Relaxed structures from a DFT study of one HF molecule in porous organosilicate glass (SiCOH) with two methyl groups to three Si (modelled as Si27C18O45H54)

They can include metastable forms, forms that only their symmetry keeps from distorting, and reference structures, such as a clean host or a free molecule. Many lattices were held, and may come from another functional. Learned potentials proposed many of the starting structures, and made any amorphous part.

A cell of the film (18 C, 54 H, 45 O and 27 Si atoms), relaxed in r2SCAN+rVV10:
144
Lattice="13.1147 -0.3886 -0.0922 -0.3884 13.3201 0.3641 -0.1153 0.3827 12.5071" pbc="T T T"
O 9.85 -0.281 -0.038
O 3.125 1.021 0.172
C 10.503 10.367 0.34
H 11.435 9.796 0.411
Si 10.833 12.178 0.437
O 0.806 5.063 0.658
Si 2.042 11.052 0.684
H 11.462 2.871 1.042
Si 7.98 13.07 0.992
O 8.043 1.267 1.115
Si 2.243 5.647 1.141
H 9.847 10.048 1.159
O 1.672 9.611 1.287
H 7.98 4.331 1.498
Si 3.131 0.356 1.636
H 6.307 3.747 1.562
H 3.398 3.564 1.709
O 11.585 12.543 1.84
O 1.932 7.044 1.891
O 2.478 12.078 1.862
C 7.253 3.792 2.112
O 4.577 0.593 2.301
C 3.113 4.47 2.253
H 4.484 8.712 2.291
O 8 12.083 2.29
H 6.77 9.3 2.439
Si 7.857 2.101 2.497
Si 2.059 8.544 2.452
O 2.005 1.06 2.554
H 4.024 4.915 2.669
H 7.086 4.37 3.027
H 2.462 4.167 3.079
C 3.753 8.865 3.092
O 12.659 10.565 3.193
O 9.273 2.139 3.292
Si 11.85 11.967 3.32
H 8.238 9.221 3.425
C 7.211 9.601 3.393
Si 5.588 0.255 3.517
O 6.803 1.314 3.47
H 3.866 9.893 3.454
O 0.929 8.708 3.612
Si 7.249 11.428 3.577
O 5.745 12.06 3.685
H 4.008 8.184 3.911
Si 1.24 1.094 3.974
H 11.246 6.318 4.024
O 10.476 11.691 4.11
H 6.646 9.121 4.197
O 0.705 2.584 4.308
O -0.414 13.416 4.283
Si 0.233 9.959 4.359
Si 9.863 2.023 4.804
O 11.298 2.775 4.798
H 9.838 7.041 4.83
O 4.852 0.404 4.94
O 8.03 11.842 4.944
H 2.739 6.167 4.983
C 10.792 6.531 4.998
O 10.108 0.469 5.204
O 2.232 0.644 5.159
O 1.36 10.805 5.16
O 12.234 8.984 5.277
Si 12.808 2.747 5.385
Si 9.564 12.188 5.368
H 10.594 5.57 5.482
H 8.549 3.86 5.778
O 0.09 4.675 5.782
Si 3.589 0.24 5.943
H 7.748 2.297 6.012
C 8.718 2.805 6.018
H 3.041 4.725 5.954
C 2.683 5.76 5.998
Si 11.913 7.569 6.017
H 2.428 8.41 6.313
O 0.228 7.22 6.397
Si 0.944 5.773 6.605
H 3.361 6.327 6.64
H 3.95 9.265 6.611
Si 2.02 10.778 6.647
H 12.716 0.668 6.722
H 9.923 10.247 6.827
O 3.078 12.003 6.758
C 12.938 1.723 6.915
C 2.903 9.183 6.92
C 10.045 11.331 6.918
H 9.124 2.752 7.033
H 11.1 11.521 7.147
H 3.834 2.353 7.187
C 3.827 1.286 7.432
H 0.83 2.169 7.435
O 11.217 7.934 7.44
H 12.239 2.08 7.68
O 0.789 11.006 7.694
H 9.446 11.681 7.765
H 4.777 1.05 7.921
H 2.867 8.852 7.962
H 3.022 1.108 8.155
O 0.906 5.42 8.197
H 4.752 10.188 8.885
Si 11.55 7.97 9.032
H 4.704 7.253 9.068
Si 0.484 10.784 9.264
O 12.317 6.595 9.426
O 12.518 9.226 9.373
H 4.413 5.574 9.543
H 4.64 11.821 9.547
H 2.6 3.551 9.617
Si 0.526 6.072 9.632
H 9.443 9.013 9.709
H 9.333 7.246 9.761
C 4.698 10.761 9.814
C 4.569 6.586 9.927
O -0.112 12.155 9.89
C 9.982 8.1 9.977
O 1.867 10.4 9.993
H 3.998 2.55 10.063
O 1.753 6.998 10.141
H 5.628 10.602 10.366
C 3.159 3.13 10.458
H 5.5 6.593 10.502
O 0.229 4.853 10.638
O 1.36 0.927 10.661
Si 3.249 10.268 10.83
H 6.983 0.232 11.034
Si 3.153 7.16 10.957
H 3.567 3.956 11.051
H 10.175 8.119 11.053
O 3.369 8.728 11.332
Si 0.007 12.975 11.278
Si 2.085 2.102 11.532
O 11.663 13.05 11.704
H 11.005 2.818 11.87
H 9.899 10.493 11.901
H 6.828 11.885 11.941
O 3.149 11.247 12.135
Si 0.059 4.324 12.173
O 0.947 2.966 12.292
O 3.068 6.309 12.338
C 6.605 12.902 12.278
H 10.813 4.5 12.407
O 0.628 12.012 12.426
C 11.425 3.599 12.512
H 5.598 12.898 12.709

A cell of the film with one added HF (18 C, 1 F, 55 H, 45 O and 27 Si atoms), relaxed in r2SCAN+rVV10:
146
Lattice="13.2797 -0.2623 0.3669 -0.2554 13.3476 0.0317 0.3638 0.0324 12.6453" pbc="T T T"
Si 6.651 3.278 0.278
O 10.137 1.559 0.42
O 3.399 0.443 0.512
O 8.243 3.384 0.517
O 4.18 6.509 0.59
O 5.053 8.974 0.608
Si 3.721 8.054 0.682
O 6.728 10.968 0.75
Si 11.983 4.671 0.974
Si 12.106 12.343 1.03
Si 7.461 12.351 1.107
O 11.676 8.338 1.196
H 1.382 2.496 1.349
Si 9.528 2.771 1.288
O 10.643 3.905 1.483
O 6.616 0.082 1.57
O 5.958 2.626 1.588
H 12.537 1.323 1.704
H 0.626 5.961 1.722
H 2.923 3.253 1.754
O 12.027 10.904 1.761
Si 3.059 0.843 2.046
C 2.216 2.472 2.056
O 2.947 8.263 2.071
O 0.568 9.363 2.079
C 12.381 0.368 2.215
Si 12.277 9.395 2.254
O 8.544 12.094 2.282
C 12.988 5.199 2.42
Si 5.976 1.269 2.465
H 11.415 0.423 2.727
O 9.1 2.213 2.737
H -0.005 4.605 2.671
O 1.939 13.02 2.796
O 4.467 0.908 2.882
H 13.171 0.227 2.956
H 12.422 5.901 3.042
Si 1.883 9.076 2.986
H 1.836 2.724 3.051
O 2.559 10.504 3.389
O 11.516 9.177 3.669
O 6.832 1.466 3.823
Si 8.591 12.01 3.911
Si 2.059 11.924 3.996
Si 8.434 1.651 4.103
H 1.088 7.105 4.21
H 6.954 10.205 4.225
H 6.169 11.783 4.19
O 9.898 11.161 4.336
O 9.052 0.181 4.442
C 1.479 8.09 4.484
C 7.047 11.244 4.559
O 0.544 11.722 4.562
H 11.68 0.008 4.85
H 8.875 8.193 4.903
Si 10.678 9.847 4.879
H 4.228 12.477 5.007
H 2.371 7.938 5.1
H 0.726 8.591 5.1
H 8.288 3.781 5.284
C 3.189 12.468 5.341
C 8.72 2.8 5.5
H 3.203 0.132 5.648
C 9.566 8.606 5.644
H 9.79 2.932 5.682
H 7.013 11.259 5.653
C 12.089 -0.077 5.856
H 12.759 0.774 6.028
O 11.728 10.383 6.041
H 10.151 7.78 6.061
Si 12.74 11.688 6.108
H 3.103 11.791 6.198
H 8.262 2.418 6.418
H 8.979 9.043 6.457
H 11.263 0 6.567
H 12.114 9.224 7.176
O 0.191 11.877 7.192
H 1.852 1.345 7.409
F 12.319 8.48 7.738
H 10.222 1.883 7.922
H 11.694 2.863 7.868
H 3.025 3.841 8.017
H 2.949 0.167 8.158
C 1.993 0.686 8.273
H 6.212 0.806 8.258
C 10.953 2.416 8.538
H 4.468 4.741 8.491
Si 0.337 12.855 8.49
H 7.012 2.355 8.584
H 0.343 4.714 8.617
C 3.448 4.486 8.794
H 2.864 5.41 8.816
H 1.12 8.875 8.908
O 12.465 0.048 8.964
C 6.771 1.374 9.008
H 10.424 3.226 9.051
H 2.796 9.403 9.132
H 7.714 0.854 9.209
H 2.063 1.306 9.171
H 2.401 7.68 9.169
C 2.046 8.674 9.46
Si 11.711 1.253 9.743
O 0.552 11.917 9.795
H 6.25 5.937 9.889
C 13.317 4.691 10.008
H 12.253 4.945 9.992
H 0.577 5.852 9.957
H 11.498 7.73 10.149
H 4.988 7.156 10.154
H 5.458 9.801 10.207
O 4.391 2.307 10.318
Si 3.439 3.617 10.424
H 6.512 11.221 10.369
O 10.51 0.604 10.636
Si 5.815 1.564 10.565
C 5.789 6.589 10.639
O 12.793 1.973 10.721
H 7.16 9.602 10.663
O 1.935 3.145 10.816
Si 0.357 3.554 10.802
C 6.278 10.237 10.787
H 11.618 9.303 10.94
H 6.553 7.297 10.972
C 11.332 8.256 11.094
O 2.784 12.42 11.073
O 5.471 0.096 11.18
Si 1.281 11.835 11.233
H 10.261 8.235 11.322
Si 1.778 8.791 11.276
O 6.719 2.408 11.619
O 4.008 4.567 11.612
O 1.302 10.29 11.694
O 0.622 7.765 11.777
O 3.159 8.44 12.048
Si 5.172 5.605 12.07
Si 4.009 12.785 12.067
Si 10.33 0.24 12.197
O 0.516 12.692 12.362
Si 12.298 7.527 12.473
O 8.593 12.967 12.452
Si 5.824 10.415 12.563
O 13.201 3.681 12.683
O 6.418 4.787 12.716
O 11.866 5.98 12.732
O 4.557 11.426 12.746
O 11.182 12.511 12.685

A cell of the film with one added HF (18 C, 1 F, 55 H, 45 O and 27 Si atoms), relaxed in r2SCAN+rVV10:
146
Lattice="13.2797 -0.2623 0.3669 -0.2554 13.3476 0.0317 0.3638 0.0324 12.6453" pbc="T T T"
O 4.173 11.395 0.171
Si 6.666 3.293 0.278
O 10.134 1.559 0.461
O 8.253 3.395 0.546
O 3.332 0.44 0.56
O 4.176 6.501 0.61
Si 3.715 8.044 0.72
O 5.04 8.977 0.667
O 6.726 10.973 0.735
Si 12.004 4.681 0.963
Si 12.121 12.364 1.005
O 11.683 8.359 1.144
Si 7.458 12.356 1.096
Si 9.542 2.79 1.314
H 1.37 2.527 1.44
O 10.66 3.926 1.474
O 6.606 0.084 1.554
O 5.947 2.621 1.565
H 12.555 1.334 1.707
H 0.649 5.979 1.703
O 12.037 10.915 1.712
H 2.931 3.268 1.8
O 0.564 9.373 2.049
Si 3.044 0.858 2.107
C 2.222 2.497 2.124
O 2.922 8.236 2.102
C 12.395 0.373 2.205
Si 12.272 9.408 2.22
O 8.537 12.105 2.271
C 13.006 5.227 2.404
Si 5.98 1.274 2.456
H 11.427 0.422 2.714
H 0.006 4.644 2.673
O 9.133 2.261 2.779
H 13.181 0.217 2.948
O 4.478 0.913 2.892
O 1.931 13.046 2.872
H 12.439 5.943 3.01
Si 1.862 9.094 2.985
H 1.874 2.757 3.129
O 2.561 10.515 3.364
O 11.492 9.181 3.617
O 6.848 1.479 3.802
Si 8.572 12.011 3.902
Si 2.072 11.912 4.039
Si 8.444 1.656 4.116
H 6.14 11.808 4.141
H 6.917 10.229 4.233
H 0.988 7.179 4.251
O 9.858 11.135 4.311
O 9.057 0.181 4.431
C 1.408 8.158 4.501
C 7.009 11.276 4.541
O 0.567 11.683 4.604
H 8.865 8.171 4.823
H 11.69 -0.021 4.852
Si 10.668 9.835 4.854
H 4.254 12.485 4.987
H 2.282 8.002 5.141
H 0.659 8.713 5.076
H 8.252 3.755 5.345
C 3.23 12.434 5.364
C 8.7 2.776 5.541
C 9.55 8.569 5.577
H 6.951 11.319 5.633
H 3.232 0.083 5.705
H 9.767 2.923 5.733
C 12.104 -0.105 5.857
H 12.788 0.738 6.015
H 10.132 7.733 5.977
O 11.702 10.367 5.994
Si 12.718 11.634 6.116
H 3.21 11.741 6.211
H 8.243 2.365 6.446
H 8.957 8.988 6.396
H 11.28 -0.007 6.568
O 0.149 11.836 7.215
H 1.676 1.38 7.282
H 11.77 2.812 7.833
H 10.263 1.889 7.902
H 2.875 0.292 8.007
H 3.049 3.828 8.043
C 1.898 0.759 8.158
H 6.171 0.642 8.347
H 6.952 2.229 8.528
C 11.007 2.414 8.509
H 4.51 4.698 8.517
Si 0.318 12.86 8.463
H 0.386 4.69 8.62
C 3.485 4.463 8.821
H 2.921 5.399 8.847
F 3.946 11.792 8.805
H 1.223 8.97 8.899
O 12.425 -0.004 9.019
C 6.749 1.276 9.027
H 1.968 1.415 9.032
H 10.503 3.255 8.994
H 7.708 0.788 9.23
H 2.435 7.703 9.157
H 2.913 9.41 9.15
C 2.128 8.71 9.46
H 3.533 12.068 9.623
Si 11.711 1.253 9.749
O 0.641 11.951 9.773
H 6.221 5.945 9.893
C 13.358 4.677 10.008
H 12.295 4.939 9.989
H 0.626 5.833 9.958
H 11.495 7.668 10.121
H 4.948 7.149 10.172
H 5.377 9.761 10.25
O 4.403 2.273 10.35
Si 3.46 3.59 10.449
H 6.402 11.195 10.366
O 10.482 0.674 10.648
Si 5.84 1.55 10.596
C 5.76 6.59 10.648
O 12.807 1.967 10.722
H 7.091 9.597 10.676
O 1.953 3.121 10.83
Si 0.378 3.539 10.807
C 6.199 10.216 10.81
H 11.611 9.273 10.863
H 6.518 7.309 10.973
C 11.333 8.229 11.047
O 2.844 12.438 11.072
Si 1.311 11.859 11.228
O 5.507 0.115 11.297
H 10.264 8.205 11.279
Si 1.816 8.811 11.27
O 6.756 2.444 11.597
O 4.023 4.539 11.642
O 0.633 7.796 11.724
O 1.35 10.317 11.685
Si 5.172 5.601 12.087
O 3.167 8.443 12.079
Si 10.329 0.265 12.201
Si 4.031 12.803 12.152
O 0.548 12.718 12.349
Si 12.314 7.533 12.436
O 8.6 12.971 12.446
Si 5.8 10.408 12.595
O 11.21 12.544 12.644
O 13.219 3.677 12.685
O 6.435 4.804 12.726
O 11.901 5.984 12.703

A cell of the film with one added HF (18 C, 1 F, 55 H, 45 O and 27 Si atoms), relaxed in r2SCAN+rVV10:
146
Lattice="13.2797 -0.2623 0.3669 -0.2554 13.3476 0.0317 0.3638 0.0324 12.6453" pbc="T T T"
O 4.162 11.435 0.155
Si 6.674 3.294 0.259
O 10.132 1.562 0.41
O 3.38 0.497 0.51
O 8.264 3.418 0.51
O 4.203 6.519 0.612
Si 3.709 8.051 0.723
O 5.014 9.01 0.665
O 6.71 10.989 0.72
Si 11.998 4.656 0.999
Si 12.101 12.339 1.017
Si 7.477 12.35 1.079
O 11.668 8.333 1.183
Si 9.53 2.773 1.282
H 1.358 2.524 1.435
O 10.66 3.886 1.513
O 6.668 0.097 1.592
O 5.985 2.638 1.573
H 12.53 1.314 1.709
H 0.63 5.967 1.745
O 12.011 10.896 1.737
H 2.908 3.277 1.815
Si 3.053 0.861 2.057
C 2.211 2.487 2.119
O 2.918 8.226 2.11
O 0.56 9.364 2.057
C 12.374 0.355 2.212
Si 12.264 9.392 2.244
O 8.572 12.06 2.232
Si 5.981 1.282 2.44
C 12.992 5.205 2.444
H 11.407 0.404 2.725
O 9.061 2.199 2.717
H 0.001 4.621 2.709
O 1.955 13.019 2.792
O 4.482 0.918 2.867
H 13.162 0.207 2.953
Si 1.857 9.082 2.993
H 1.86 2.715 3.13
H 12.418 5.912 3.052
O 2.553 10.502 3.377
O 11.505 9.165 3.654
O 6.8 1.505 3.843
Si 8.573 11.965 3.863
Si 2.071 11.926 3.998
Si 8.437 1.633 4.096
H 6.926 10.164 4.129
H 6.138 11.737 4.06
H 0.974 7.169 4.258
O 9.865 11.125 4.317
O 9 0.143 4.399
C 1.404 8.143 4.509
C 7.006 11.204 4.462
O 0.562 11.737 4.569
H 11.683 0.005 4.862
H 8.88 8.185 4.9
Si 10.688 9.841 4.883
H 4.266 12.389 4.995
H 2.281 7.975 5.141
H 0.664 8.702 5.092
H 5.835 1.796 5.185
H 8.335 3.748 5.306
C 3.228 12.457 5.325
C 8.741 2.752 5.508
H 3.314 0.145 5.6
C 9.579 8.587 5.639
H 6.934 11.223 5.554
H 9.813 2.85 5.7
C 12.102 -0.075 5.865
H 12.774 0.776 6.027
F 5.37 1.989 5.994
H 10.163 7.752 6.037
O 11.726 10.402 6.004
Si 12.738 11.673 6.109
H 3.105 11.815 6.204
H 8.261 2.368 6.414
H 9.001 9.016 6.464
H 11.281 0.005 6.581
O 0.201 11.873 7.191
H 1.885 1.335 7.378
H 10.259 1.915 7.923
H 11.748 2.868 7.862
H 3.061 3.794 8.019
H 2.978 0.167 8.136
C 2.021 0.684 8.249
H 6.184 0.812 8.255
C 11 2.439 8.535
H 4.489 4.71 8.485
Si 0.361 12.859 8.475
H 7.018 2.33 8.579
H 0.362 4.712 8.65
C 3.467 4.46 8.788
H 2.879 5.382 8.785
H 1.186 8.919 8.913
O 12.494 0.059 8.966
C 6.765 1.354 9.006
H 10.484 3.258 9.046
H 2.093 1.313 9.141
H 7.699 0.813 9.198
H 2.414 7.668 9.185
H 2.872 9.377 9.165
C 2.092 8.673 9.477
Si 11.738 1.263 9.741
O 0.575 11.921 9.785
H 6.247 5.976 9.892
C 13.334 4.69 10.04
H 12.268 4.939 10.025
H 0.593 5.849 9.994
H 4.995 7.199 10.175
H 11.46 7.638 10.163
H 5.329 9.792 10.25
O 4.411 2.316 10.36
Si 3.454 3.622 10.432
H 6.384 11.214 10.359
O 10.521 0.622 10.618
Si 5.835 1.564 10.571
O 12.808 1.973 10.741
C 5.794 6.622 10.651
H 7.044 9.6 10.652
O 1.953 3.145 10.835
Si 0.377 3.547 10.828
C 6.166 10.236 10.798
H 11.573 9.244 10.905
H 6.564 7.322 10.989
C 11.3 8.198 11.089
O 2.792 12.442 11.079
O 5.486 0.108 11.218
Si 1.292 11.846 11.227
H 10.232 8.169 11.327
Si 1.786 8.794 11.29
O 6.76 2.41 11.61
O 4.005 4.601 11.608
O 1.319 10.299 11.687
O 0.61 7.774 11.754
Si 5.177 5.625 12.072
O 3.145 8.429 12.087
Si 4.001 12.819 12.086
Si 10.334 0.248 12.175
O 0.515 12.691 12.357
O 8.595 12.975 12.421
Si 12.292 7.508 12.473
Si 5.773 10.437 12.586
O 13.22 3.667 12.712
O 6.426 4.795 12.698
O 11.881 5.959 12.746
O 11.183 12.518 12.663

A cell of the film with one added HF (18 C, 1 F, 55 H, 45 O and 27 Si atoms), relaxed in r2SCAN+rVV10:
146
Lattice="13.2797 -0.2623 0.3669 -0.2554 13.3476 0.0317 0.3638 0.0324 12.6453" pbc="T T T"
O 4.142 11.421 0.157
Si 6.66 3.297 0.31
O 3.364 0.481 0.538
O 10.119 1.55 0.45
O 8.241 3.397 0.608
O 4.204 6.515 0.616
Si 3.705 8.044 0.724
O 5.007 9.006 0.667
O 6.694 11.001 0.735
Si 12.004 4.682 0.93
Si 12.074 12.323 1.013
Si 7.437 12.385 1.072
O 11.653 8.303 1.177
Si 9.547 2.776 1.319
H 1.359 2.504 1.439
O 6.603 0.13 1.53
O 10.682 3.908 1.451
O 5.918 2.663 1.605
H 0.601 6.113 1.616
H 12.526 1.287 1.723
O 11.986 10.868 1.715
H 2.9 3.271 1.829
Si 3.053 0.856 2.088
C 2.203 2.481 2.133
O 2.906 8.219 2.106
O 0.539 9.341 2.05
C 12.362 0.326 2.221
Si 12.245 9.374 2.239
O 8.524 12.137 2.242
C 12.999 5.305 2.339
Si 5.972 1.294 2.462
H 0.07 4.736 2.592
H 11.399 0.383 2.739
O 9.181 2.252 2.799
O 1.94 13.025 2.829
O 4.475 0.909 2.902
H 13.154 0.165 2.956
H 12.405 5.978 2.965
Si 1.84 9.071 2.986
H 1.837 2.716 3.138
O 2.529 10.496 3.365
O 11.485 9.148 3.647
O 6.862 1.482 3.796
Si 8.57 12.009 3.869
Si 2.047 11.907 4.01
Si 8.458 1.648 4.12
H 6.89 10.236 4.127
H 6.143 11.833 4.144
H 0.977 7.153 4.257
O 9.857 11.126 4.263
O 9.054 0.165 4.433
C 1.394 8.134 4.505
C 7.008 11.261 4.494
O 0.538 11.707 4.578
H 11.672 0.012 4.87
H 8.832 8.202 4.863
Si 10.655 9.843 4.861
H 4.234 12.408 5.011
H 2.273 7.979 5.138
H 0.646 8.685 5.085
H 8.269 3.74 5.362
C 3.197 12.411 5.354
C 8.709 2.757 5.554
C 9.523 8.605 5.609
H 6.974 11.241 5.588
H 3.228 0.073 5.678
H 9.775 2.896 5.755
C 12.101 -0.075 5.868
H 12.791 0.764 6.019
H 10.092 7.769 6.027
O 11.682 10.399 5.994
Si 12.708 11.66 6.111
H 3.107 11.723 6.202
H 8.934 9.047 6.42
H 8.244 2.344 6.453
H 11.288 0.027 6.592
O 0.163 11.85 7.199
H 1.839 1.322 7.387
H 11.753 2.829 7.828
H 10.236 1.927 7.942
H 3.096 3.836 8.016
H 2.939 0.145 8.132
C 1.985 0.666 8.252
H 6.27 0.78 8.309
C 11.006 2.44 8.527
H 4.545 4.72 8.5
Si 0.327 12.837 8.483
H 0.496 4.666 8.564
H 7.103 2.31 8.651
C 3.517 4.482 8.793
H 2.948 5.415 8.8
H 1.194 8.935 8.907
O 12.462 0.033 8.99
H 10.534 3.284 9.04
H 2.064 1.29 9.148
C 6.828 1.335 9.069
H 2.42 7.68 9.174
H 2.879 9.389 9.174
H 7.756 0.795 9.289
C 2.097 8.682 9.473
Si 11.73 1.271 9.742
H 12.338 4.894 9.842
O 0.568 11.896 9.787
C 13.405 4.666 9.927
H 0.64 5.839 9.886
H 6.296 5.977 9.92
H 11.432 7.695 10.133
H 5.018 7.186 10.17
O 4.444 2.32 10.338
H 5.339 9.788 10.256
Si 3.486 3.624 10.428
H 6.381 11.221 10.371
O 10.515 0.656 10.639
Si 5.855 1.559 10.609
O 12.832 1.974 10.717
C 5.816 6.623 10.664
H 7.054 9.612 10.666
O 1.982 3.143 10.809
Si 0.407 3.556 10.761
C 6.169 10.24 10.809
F 10.209 4.93 10.908
H 11.593 9.298 10.877
H 6.572 7.334 11.01
C 11.294 8.26 11.06
O 2.775 12.446 11.093
O 5.47 0.106 11.238
Si 1.28 11.837 11.232
H 10.227 8.257 11.302
Si 1.785 8.789 11.285
O 4.031 4.59 11.616
H 10.732 5.379 11.574
O 6.758 2.404 11.662
O 0.595 7.768 11.732
O 1.315 10.289 11.695
Si 5.197 5.625 12.082
O 3.134 8.408 12.088
Si 3.985 12.815 12.106
Si 10.314 0.258 12.186
Si 12.278 7.545 12.434
O 0.49 12.678 12.354
O 8.572 12.983 12.409
O 13.242 3.732 12.632
O 11.817 5.974 12.649
Si 5.766 10.439 12.595
O 6.444 4.806 12.719
O 11.157 12.512 12.663

A cell of the film with one added HF (18 C, 1 F, 55 H, 45 O and 27 Si atoms), relaxed in r2SCAN+rVV10:
146
Lattice="13.2797 -0.2623 0.3669 -0.2554 13.3476 0.0317 0.3638 0.0324 12.6453" pbc="T T T"
Si 6.661 3.286 0.25
O 10.153 1.602 0.4
O 8.248 3.414 0.512
O 3.451 0.442 0.63
O 4.168 6.499 0.573
O 5.026 8.972 0.625
Si 3.7 8.039 0.68
O 6.696 10.987 0.703
Si 11.988 4.696 0.957
O 11.615 8.37 1.141
Si 12.055 12.348 1.056
Si 7.391 12.371 1.122
Si 9.537 2.803 1.277
H 1.315 2.471 1.375
O 10.645 3.943 1.479
O 6.497 0.038 1.631
O 5.965 2.615 1.551
H 12.493 1.324 1.733
H 2.845 3.277 1.719
H 0.632 6.004 1.687
O 12.026 10.905 1.78
Si 3.033 0.892 2.125
C 2.159 2.498 2.07
O 2.905 8.226 2.061
O 0.511 9.291 2.054
C 12.345 0.368 2.245
Si 12.228 9.379 2.242
O 8.468 12.103 2.293
C 12.994 5.247 2.393
Si 5.968 1.304 2.484
O 9.109 2.226 2.719
H 0.003 4.663 2.657
H 11.387 0.423 2.773
O 1.958 13.076 2.921
H 13.144 0.227 2.976
O 4.442 1.063 2.997
H 12.428 5.958 3.004
Si 1.842 9.066 2.954
H 1.795 2.785 3.061
O 2.511 10.514 3.281
O 11.456 9.146 3.644
O 6.85 1.511 3.82
Si 8.565 12.021 3.92
Si 2.055 11.881 4.03
Si 8.459 1.673 4.096
H 1.066 7.146 4.269
H 6.886 10.263 4.283
O 9.863 11.148 4.297
H 6.153 11.867 4.271
O 9.057 0.197 4.431
H 4.017 1.784 4.48
C 1.458 8.142 4.496
C 7.022 11.297 4.614
O 0.55 11.666 4.596
H 11.704 -0.01 4.872
H 8.804 8.224 4.867
Si 10.647 9.842 4.87
H 4.254 12.318 5.039
H 2.353 8.019 5.114
H 0.705 8.678 5.084
F 3.607 2.194 5.236
H 8.38 3.817 5.264
C 3.222 12.27 5.394
C 8.775 2.821 5.486
C 9.502 8.614 5.614
H 9.849 2.913 5.671
H 7.019 11.312 5.709
C 12.129 -0.095 5.873
H 2.987 13.228 5.862
H 12.831 0.735 6.019
H 10.065 7.767 6.02
O 11.686 10.377 6.004
Si 12.718 11.632 6.126
H 3.161 11.488 6.16
H 8.302 2.462 6.404
H 8.923 9.054 6.432
H 11.316 0.02 6.593
O 0.163 11.821 7.219
H 1.883 1.267 7.319
H 10.199 1.836 7.943
H 11.672 2.812 7.872
H 3.066 3.754 7.991
H 2.944 0.141 8.182
C 1.984 0.663 8.228
H 6.13 0.727 8.286
H 4.483 4.677 8.481
Si 0.334 12.833 8.484
H 6.954 2.272 8.551
C 10.933 2.375 8.55
H 0.344 4.673 8.606
C 3.459 4.419 8.768
H 2.868 5.339 8.759
H 1.148 9.068 8.918
O 12.46 0.019 8.991
C 6.719 1.304 9.005
H 2.024 1.336 9.09
H 10.406 3.19 9.058
H 2.338 7.77 9.137
H 7.663 0.779 9.189
H 2.851 9.464 9.162
C 2.053 8.776 9.463
Si 11.697 1.221 9.761
O 0.581 11.92 9.807
H 0.578 5.826 9.936
H 6.234 5.934 9.868
C 13.314 4.664 9.992
H 12.25 4.919 9.972
H 4.971 7.15 10.131
H 11.475 7.675 10.113
H 5.363 9.761 10.219
H 6.395 11.201 10.339
O 4.382 2.277 10.365
Si 3.429 3.589 10.416
Si 5.814 1.544 10.584
C 5.772 6.585 10.618
H 7.079 9.597 10.633
O 10.496 0.57 10.656
O 12.77 1.96 10.738
O 1.923 3.125 10.813
Si 0.347 3.537 10.8
C 6.189 10.217 10.774
H 11.561 9.281 10.857
H 6.534 7.294 10.953
C 11.295 8.233 11.037
O 2.756 12.525 11.147
O 5.484 0.101 11.267
H 10.224 8.194 11.258
Si 1.776 8.847 11.283
Si 1.27 11.886 11.264
O 6.752 2.417 11.586
O 3.987 4.566 11.59
O 0.594 7.83 11.735
O 1.341 10.346 11.742
Si 5.155 5.599 12.047
O 3.145 8.432 12.041
Si 4.003 12.808 12.137
Si 10.292 0.26 12.225
Si 12.272 7.548 12.435
O 0.444 12.726 12.361
O 8.525 13.064 12.503
Si 5.777 10.409 12.558
O 13.199 3.691 12.677
O 6.404 4.784 12.692
O 11.875 5.994 12.695
O 11.099 12.5 12.749
O 4.504 11.407 12.763
